Relaxed crystal structures

CoPd3Se4 (P42/m), relaxed in r2SCAN:
{"group": "P4_2/m", "cell": {"a": 6.672, "c": 7.007}, "sites": [["Co", "2e", 0, 0, 0.25], ["Pd", "2c", 0, 0.5, 0], ["Pd", "4j", 0.4721, 0.2538, 0], ["Se", "8k", 0.1911, 0.2989, 0.2282]]}

CuNiPd3Se4 (P21), relaxed in r2SCAN:
{"group": "P2_1", "cell": {"a": 5.317, "b": 10.419, "c": 6.535, "beta": 115.17}, "sites": [["Pd", "2a", 0.4442, 0, 0.2618], ["Pd", "2a", 0.2174, 0.1504, 0.7603], ["Pd", "2a", 0.6663, 0.9171, 0.7679], ["Ni", "2a", 0.9637, 0.2596, 0.2416], ["Cu", "2a", 0.2082, 0.819, 0.4421], ["Se", "2a", -0.0117, 0.0894, 0.013], ["Se", "2a", 0.9358, 0.9619, 0.5371], ["Se", "2a", 0.408, 0.1869, 0.4801], ["Se", "2a", 0.4717, 0.8276, 1.012]]}

Cu2Pd3Se4 (P21), relaxed in r2SCAN:
{"group": "P2_1", "cell": {"a": 5.361, "b": 10.582, "c": 6.444, "beta": 113.65}, "sites": [["Pd", "2a", 0.4597, 0, 0.2366], ["Pd", "2a", 0.1935, 0.1474, 0.7295], ["Pd", "2a", 0.746, 0.8822, 0.7617], ["Cu", "2a", 0.8834, 0.2128, 0.2285], ["Cu", "2a", 0.215, 0.8207, 0.4349], ["Se", "2a", -0.0052, 0.0636, -0.0127], ["Se", "2a", 0.9366, 0.9668, 0.4998], ["Se", "2a", 0.4164, 0.185, 0.4657], ["Se", "2a", 0.5226, 0.8157, 1.0134]]}

VPd5Se (P4/mmm), relaxed in PBEsol:
{"group": "P4/mmm", "cell": {"a": 3.894, "c": 7.156}, "sites": [["V", "1c", 0.5, 0.5, 0], ["Pd", "1a", 0, 0, 0], ["Pd", "4i", 0, 0.5, 0.2637], ["Se", "1b", 0, 0, 0.5]]}

CoPd5Pb4Se4 (P2/m), relaxed in r2SCAN:
{"group": "P2/m", "cell": {"a": 10.125, "b": 6.057, "c": 5.956, "beta": 124.86}, "sites": [["Co", "1b", 0, 0.5, 0], ["Pd", "1d", 0.5, 0, 0], ["Pd", "4o", 0.2447, 0.2509, 0.0001], ["Pb", "1a", 0, 0, 0], ["Pb", "1e", 0.5, 0.5, 0], ["Pb", "1f", 0, 0.5, 0.5], ["Pb", "1g", 0.5, 0, 0.5], ["Se", "2n", 0.2738, 0.5, 0.3532], ["Se", "2m", 0.79, 0, 0.3597]]}

CoPd5Pb4Se2S2 (P-1), relaxed in r2SCAN:
{"group": "P-1", "cell": {"a": 10.386, "b": 5.948, "c": 5.879, "alpha": 91.15, "beta": 126.03, "gamma": 88.17}, "sites": [["Co", "1a", 0, 0, 0], ["Pd", "1c", 0, 0.5, 0], ["Pd", "1d", 0.5, 0, 0], ["Pd", "1e", 0.5, 0.5, 0], ["Pd", "2i", 0.2437, 0.7689, -0.0029], ["Pb", "2i", 0.2435, 0.2591, -0.0294], ["Pb", "2i", 0.253, 0.7574, 0.5015], ["S", "2i", 0.0352, 0.2326, 0.3261], ["Se", "2i", 0.5352, 0.7529, 0.3665]]}

CoPd5Bi4Se4 (C2), relaxed in r2SCAN:
{"group": "C2", "cell": {"a": 12.26, "b": 8.566, "c": 8.573, "beta": 136.94}, "sites": [["Co", "2a", 0, 0.26, 0], ["Pd", "2a", 0, 0.697, 0], ["Pd", "4c", 0.2854, -0.0203, 0.2552], ["Pd", "4c", 0.2431, 0.232, 0.4907], ["Bi", "4c", 0.0165, -0.0148, 0.2169], ["Bi", "4c", 0.0104, 0.4755, 0.2515], ["Se", "4c", 0.2739, 0.267, 0.2397], ["Se", "4c", 0.2911, 0.6922, 0.2615]]}

CoPd5Pb2Bi2Se4 (C2), relaxed in r2SCAN:
{"group": "C2", "cell": {"a": 12.302, "b": 8.553, "c": 8.637, "beta": 137.25}, "sites": [["Co", "2a", 0, 0.26, 0], ["Pd", "2a", 0, 0.7146, 0], ["Pd", "4c", 0.2748, 0.004, 0.245], ["Pd", "4c", 0.2395, 0.2474, 0.4869], ["Pb", "4c", 0.0095, -0.0076, 0.2389], ["Bi", "4c", 0.0113, 0.4965, 0.2593], ["Se", "4c", 0.2715, 0.2892, 0.2399], ["Se", "4c", 0.2884, 0.7177, 0.2597]]}

CoPd5Pb3BiSe4 (P1), relaxed in r2SCAN:
{"group": "P1", "cell": {"a": 7.505, "b": 7.496, "c": 8.581, "alpha": 126.68, "beta": 127.14, "gamma": 69.82}, "sites": [["Co", "1a", 0.74, 0.26, 0], ["Pd", "1a", 0.2651, 0.7327, 0.0023], ["Pd", "1a", 0.242, 0.2716, 0.2431], ["Pd", "1a", 0.7154, 0.7466, 0.77], ["Pd", "1a", 0.9823, 0.4953, 0.493], ["Pd", "1a", 0.4984, 0.0244, 0.5184], ["Pb", "1a", 0.0056, 0.0138, 0.2521], ["Pb", "1a", 0.9834, 0.9876, 0.7561], ["Pb", "1a", 0.4928, 0.5079, 0.2578], ["Bi", "1a", 0.4827, 0.4992, 0.7509], ["Se", "1a", 0.9689, 0.5674, 0.242], ["Se", "1a", 0.432, 0.0314, 0.7706], ["Se", "1a", 0.5555, 0.0163, 0.2615], ["Se", "1a", 0.9803, 0.4429, 0.7487]]}

CoPd5Pb2Bi2Se4 (P2/m), relaxed in r2SCAN:
{"group": "P2/m", "cell": {"a": 10.277, "b": 6.109, "c": 5.872, "beta": 125.86}, "sites": [["Co", "1b", 0, 0.5, 0], ["Pd", "1d", 0.5, 0, 0], ["Pd", "4o", 0.2534, 0.2546, 0.0199], ["Pb", "1a", 0, 0, 0], ["Bi", "1e", 0.5, 0.5, 0], ["Pb", "1f", 0, 0.5, 0.5], ["Bi", "1g", 0.5, 0, 0.5], ["Se", "2n", 0.2712, 0.5, 0.3668], ["Se", "2m", 0.7938, 0, 0.3509]]}

CoPd5Pb2Bi2Se4 (Cm), relaxed in r2SCAN:
{"group": "Cm", "cell": {"a": 12.283, "b": 8.417, "c": 8.541, "beta": 135.86}, "sites": [["Co", "2a", 0.27, 0, 0.243], ["Pd", "2a", 0.7189, 0, 0.7126], ["Pd", "4b", -0.0015, 0.2789, -0.032], ["Pd", "4b", 0.2459, 0.2466, 0.4621], ["Pb", "2a", 0.0024, 0, 0.204], ["Pb", "2a", 0.9904, 0, 0.735], ["Bi", "2a", 0.5079, 0, 0.2361], ["Bi", "2a", 0.4849, 0, 0.7014], ["Se", "4b", 0.2812, 0.2698, 0.2139], ["Se", "4b", 0.7149, 0.2893, 0.7145]]}

CoPd5Pb2Bi2Se4 (C2), relaxed in PBEsol:
{"group": "C2", "cell": {"a": 12.033, "b": 8.512, "c": 8.33, "beta": 136.62}, "sites": [["Co", "2a", 0, 0.272, 0], ["Pd", "2a", 0, 0.7184, 0], ["Pd", "4c", 0.2744, -0.011, 0.2518], ["Pd", "4c", 0.2433, 0.2366, 0.4897], ["Pb", "4c", 0.0087, -0.0111, 0.2423], ["Bi", "4c", 0.0065, 0.484, 0.2475], ["Se", "4c", 0.2693, 0.2737, 0.2291], ["Se", "4c", 0.2901, 0.7035, 0.2553]]}

CoPd5Pb2Bi2Se4 (P1), relaxed in r2SCAN:
{"group": "P1", "cell": {"a": 7.522, "b": 7.448, "c": 8.622, "alpha": 126.64, "beta": 127.25, "gamma": 69.67}, "sites": [["Co", "1a", 0.74, 0.26, 0], ["Pd", "1a", 0.2645, 0.7383, 0.0054], ["Pd", "1a", 0.2395, 0.2751, 0.2397], ["Pd", "1a", 0.7018, 0.7488, 0.7649], ["Pd", "1a", 0.9763, 0.4979, 0.4889], ["Pd", "1a", 0.4923, 0.0308, 0.5172], ["Bi", "1a", 0.0062, 0.0224, 0.2323], ["Pb", "1a", 0.9774, 0.9937, 0.7546], ["Pb", "1a", 0.489, 0.5085, 0.2535], ["Bi", "1a", 0.4776, 0.5046, 0.753], ["Se", "1a", 0.9641, 0.574, 0.2407], ["Se", "1a", 0.4223, 0.0388, 0.7653], ["Se", "1a", 0.5591, 0.021, 0.2647], ["Se", "1a", 0.975, 0.4493, 0.7459]]}
